Relaxed surfaces of OsIr5Ni10Te32 (C2)

Miller indices refer to the conventional cell with roughly a = 27.1 Å, b = 15.7 Å, c = 5.5 Å, beta = 90.5°. A slab's termination, or an adsorbate's site, needn't be the most stable one. Unless it was free, the lattice is the bulk crystal's, which may come from another functional.

A (001) slab (10 Ir, 20 Ni, 2 Os and 64 Te atoms), relaxed in HSE06+D4 with the first 48 atoms held:
96
Lattice="7.6781 13.4763 0 -15.6655 0 0 0 0 22.9315" pbc="T T F"
Te 5.505 12.59 5.836
Te -0.11 2.247 6.123
Te -11.743 2.308 6.138
Te -7.867 2.419 6.115
Te -9.836 5.747 6.127
Te -5.954 5.71 6.128
Te 1.897 5.741 6.128
Te -7.832 9.127 6.088
Te -3.936 9.096 6.125
Te 3.846 9.197 6.112
Te -6.056 12.36 6.076
Te -2.157 12.385 6.121
Te 1.78 12.456 6.11
Te -4.012 2.417 6.161
Te -1.924 5.669 6.161
Te -0.087 9.076 6.188
Ni -11.809 0.048 7.405
Ni -4.012 0.173 7.385
Ni -9.842 3.506 7.427
Ni -7.898 6.893 7.42
Ni -5.907 10.172 7.443
Ni 1.844 10.24 7.438
Ir 5.882 10.482 7.388
Os 7.457 13.276 7.376
Ir -7.894 0.126 7.455
Ni -2.023 3.43 7.456
Ir 1.88 3.408 7.459
Ni -5.956 3.51 7.472
Ir -3.946 6.815 7.479
Ni -0.045 6.85 7.485
Ir 3.877 6.925 7.488
Ni -2.036 10.187 7.475
Te -7.928 4.658 8.648
Te -13.834 1.083 8.717
Te -2.055 1.193 8.719
Te -9.933 1.272 8.682
Te -0.113 4.6 8.704
Te -5.965 7.964 8.727
Te -9.805 8.12 8.742
Te -4.005 11.314 8.657
Te 3.747 11.446 8.654
Te -5.954 1.312 8.788
Te -3.997 4.538 8.794
Te -11.816 4.614 8.808
Te -1.998 7.989 8.816
Te 1.852 8.027 8.754
Te -0.138 11.323 8.787
Te -7.795 11.25 8.92
Te -0.206 2.403 11.116
Te -7.807 2.339 11.228
Te -5.959 5.693 11.242
Te -1.972 12.382 11.248
Te -11.731 2.215 11.319
Te 1.865 5.528 11.272
Te -9.796 5.649 11.273
Te -2.018 5.718 11.275
Te -3.971 9.15 11.257
Te 3.887 9.06 11.269
Te 2.004 12.4 11.334
Te -5.87 12.514 11.332
Te -3.961 2.331 11.386
Te -7.834 9.04 11.396
Te -0.013 9.018 11.374
Te 5.895 12.564 11.374
Ir -7.698 0.073 12.547
Ni -9.808 3.414 12.508
Ni -5.915 3.469 12.526
Ni -2.055 3.496 12.53
Ir -11.823 6.729 12.523
Ni -0.051 6.767 12.542
Ir -4.005 6.871 12.535
Ni -1.978 10.17 12.521
Ni -11.582 0.034 12.595
Ni -3.794 0.125 12.614
Os -15.404 0.388 12.64
Ir -13.845 3.173 12.586
Ni -7.895 6.783 12.551
Ir -9.813 10.236 12.607
Ni 1.921 10.16 12.558
Ni -5.915 10.254 12.555
Te -9.712 1.23 13.83
Te -11.804 4.429 13.82
Te -7.886 4.541 13.768
Te -0.126 4.536 13.839
Te -4.004 4.569 13.824
Te 1.878 7.915 13.808
Te -6.024 8.006 13.829
Te -1.968 7.959 13.817
Te -0.049 11.245 13.83
Te -3.919 11.267 13.787
Te -5.758 1.278 13.852
Te -1.888 1.329 13.897
Te -9.832 7.875 13.87
Te -7.8 11.432 13.869
Te 3.8 11.35 13.852
Te -13.414 1.078 14.118

A (001) slab with H added as an adsorbate (1 H, 10 Ir, 20 Ni, 2 Os and 64 Te atoms), relaxed in HSE06+D4 with the first 48 atoms held:
97
Lattice="7.6781 13.4763 0 -15.6655 0 0 0 0 22.9315" pbc="T T F"
Te 5.505 12.59 5.836
Te -0.11 2.247 6.123
Te -11.743 2.308 6.138
Te -7.867 2.419 6.115
Te -9.836 5.747 6.127
Te -5.954 5.71 6.128
Te 1.897 5.741 6.128
Te -7.832 9.127 6.088
Te -3.936 9.096 6.125
Te 3.846 9.197 6.112
Te -6.056 12.36 6.076
Te -2.157 12.385 6.121
Te 1.78 12.456 6.11
Te -4.012 2.417 6.161
Te -1.924 5.669 6.161
Te -0.087 9.076 6.188
Ni -11.809 0.048 7.405
Ni -4.012 0.173 7.385
Ni -9.842 3.506 7.427
Ni -7.898 6.893 7.42
Ni -5.907 10.172 7.443
Ni 1.844 10.24 7.438
Ir 5.882 10.482 7.388
Os 7.457 13.276 7.376
Ir -7.894 0.126 7.455
Ni -2.023 3.43 7.456
Ir 1.88 3.408 7.459
Ni -5.956 3.51 7.472
Ir -3.946 6.815 7.479
Ni -0.045 6.85 7.485
Ir 3.877 6.925 7.488
Ni -2.036 10.187 7.475
Te -7.928 4.658 8.648
Te -13.834 1.083 8.717
Te -2.055 1.193 8.719
Te -9.933 1.272 8.682
Te -0.113 4.6 8.704
Te -5.965 7.964 8.727
Te -9.805 8.12 8.742
Te -4.005 11.314 8.657
Te 3.747 11.446 8.654
Te -5.954 1.312 8.788
Te -3.997 4.538 8.794
Te -11.816 4.614 8.808
Te -1.998 7.989 8.816
Te 1.852 8.027 8.754
Te -0.138 11.323 8.787
Te -7.795 11.25 8.92
Te -7.807 2.368 11.204
Te -5.935 5.669 11.23
Te 1.894 5.718 11.178
Te -3.99 9.112 11.225
Te 3.825 9.116 11.205
Te -2.082 12.429 11.218
Te -11.696 2.316 11.308
Te -3.932 2.329 11.332
Te -0.034 2.297 11.311
Te -9.784 5.693 11.259
Te -1.974 5.701 11.25
Te -0.08 9.09 11.338
Te 1.881 12.428 11.262
Te -7.859 9.002 11.379
Te -5.986 12.466 11.438
Te 5.772 12.481 11.354
Ir -7.795 0.099 12.512
Ni -5.884 3.449 12.498
Ni -9.771 3.47 12.5
Ni -2.006 3.468 12.52
Ir 1.974 3.469 12.547
Ir -3.971 6.832 12.515
Ni -0.056 6.845 12.5
Ir 3.876 6.83 12.492
Ni -2.041 10.206 12.496
Ni 1.865 10.205 12.517
Ni -11.67 0.09 12.554
Ni -3.908 0.105 12.551
Ni -7.868 6.766 12.555
Ir -9.861 10.16 12.597
Ni -5.928 10.177 12.564
Os 0.031 0.1 12.91
Te -9.786 1.268 13.807
Te -5.829 1.258 13.822
Te -7.825 4.526 13.764
Te -3.969 4.535 13.806
Te -11.689 4.58 13.847
Te -0.081 4.621 13.783
Te -5.974 7.948 13.831
Te -1.977 7.992 13.795
Te 1.88 7.965 13.778
Te -3.961 11.306 13.775
Te -0.108 11.276 13.804
Te 3.761 11.342 13.826
Te -13.496 1.251 13.942
Te -2.084 1.304 13.871
Te -9.805 7.854 13.889
Te -7.843 11.157 13.962
H 0.022 0.111 14.503

A (001) slab with S added as an adsorbate (10 Ir, 20 Ni, 2 Os, 1 S and 64 Te atoms), relaxed in HSE06+D4 with the first 48 atoms held:
97
Lattice="7.6781 13.4763 0 -15.6655 0 0 0 0 22.9315" pbc="T T F"
Te 5.505 12.59 5.836
Te -0.11 2.247 6.123
Te -11.743 2.308 6.138
Te -7.867 2.419 6.115
Te -9.836 5.747 6.127
Te -5.954 5.71 6.128
Te 1.897 5.741 6.128
Te -7.832 9.127 6.088
Te -3.936 9.096 6.125
Te 3.846 9.197 6.112
Te -6.056 12.36 6.076
Te -2.157 12.385 6.121
Te 1.78 12.456 6.11
Te -4.012 2.417 6.161
Te -1.924 5.669 6.161
Te -0.087 9.076 6.188
Ni -11.809 0.048 7.405
Ni -4.012 0.173 7.385
Ni -9.842 3.506 7.427
Ni -7.898 6.893 7.42
Ni -5.907 10.172 7.443
Ni 1.844 10.24 7.438
Ir 5.882 10.482 7.388
Os 7.457 13.276 7.376
Ir -7.894 0.126 7.455
Ni -2.023 3.43 7.456
Ir 1.88 3.408 7.459
Ni -5.956 3.51 7.472
Ir -3.946 6.815 7.479
Ni -0.045 6.85 7.485
Ir 3.877 6.925 7.488
Ni -2.036 10.187 7.475
Te -7.928 4.658 8.648
Te -13.834 1.083 8.717
Te -2.055 1.193 8.719
Te -9.933 1.272 8.682
Te -0.113 4.6 8.704
Te -5.965 7.964 8.727
Te -9.805 8.12 8.742
Te -4.005 11.314 8.657
Te 3.747 11.446 8.654
Te -5.954 1.312 8.788
Te -3.997 4.538 8.794
Te -11.816 4.614 8.808
Te -1.998 7.989 8.816
Te 1.852 8.027 8.754
Te -0.138 11.323 8.787
Te -7.795 11.25 8.92
Te -0.166 2.401 11.097
Te -7.781 2.307 11.236
Te -5.962 5.647 11.236
Te -2.036 5.685 11.216
Te -3.982 9.105 11.182
Te -1.928 12.367 11.225
Te -11.7 2.216 11.302
Te 1.905 5.531 11.276
Te -9.798 5.661 11.292
Te -5.824 12.508 11.3
Te -3.932 2.27 11.392
Te -7.828 9.008 11.392
Te -0.012 8.98 11.359
Te 5.971 12.55 11.369
Te 3.887 9.14 11.459
Te 2.091 12.318 11.506
Ni -9.789 3.41 12.508
Ni -5.889 3.427 12.535
Ni -2.024 3.485 12.495
Ni -0.069 6.705 12.492
Ir -4.004 6.843 12.496
Ni -2.006 10.148 12.454
Ni -5.869 10.235 12.504
Ni -11.55 0.031 12.576
Ir -7.679 0.054 12.575
Os -15.347 0.393 12.627
Ir -13.81 3.17 12.581
Ir -11.809 6.739 12.585
Ni -7.885 6.761 12.564
Ni -3.689 0.123 12.705
Ir -9.712 10.261 12.691
Ni 1.773 10.051 12.763
Te -9.699 1.229 13.832
Te -11.773 4.41 13.837
Te -7.864 4.516 13.78
Te -3.97 4.548 13.8
Te -0.112 4.515 13.828
Te -1.968 7.938 13.761
Te -5.996 7.999 13.802
Te -3.891 11.255 13.757
Te -5.726 1.24 13.881
Te -1.787 1.387 13.924
Te 1.797 7.758 13.858
Te -9.793 7.869 13.92
Te -0.191 11.246 13.866
Te -7.647 11.435 13.879
Te -13.364 1.083 14.109
Te 4.595 11.751 14.34
S 2.579 10.597 14.754
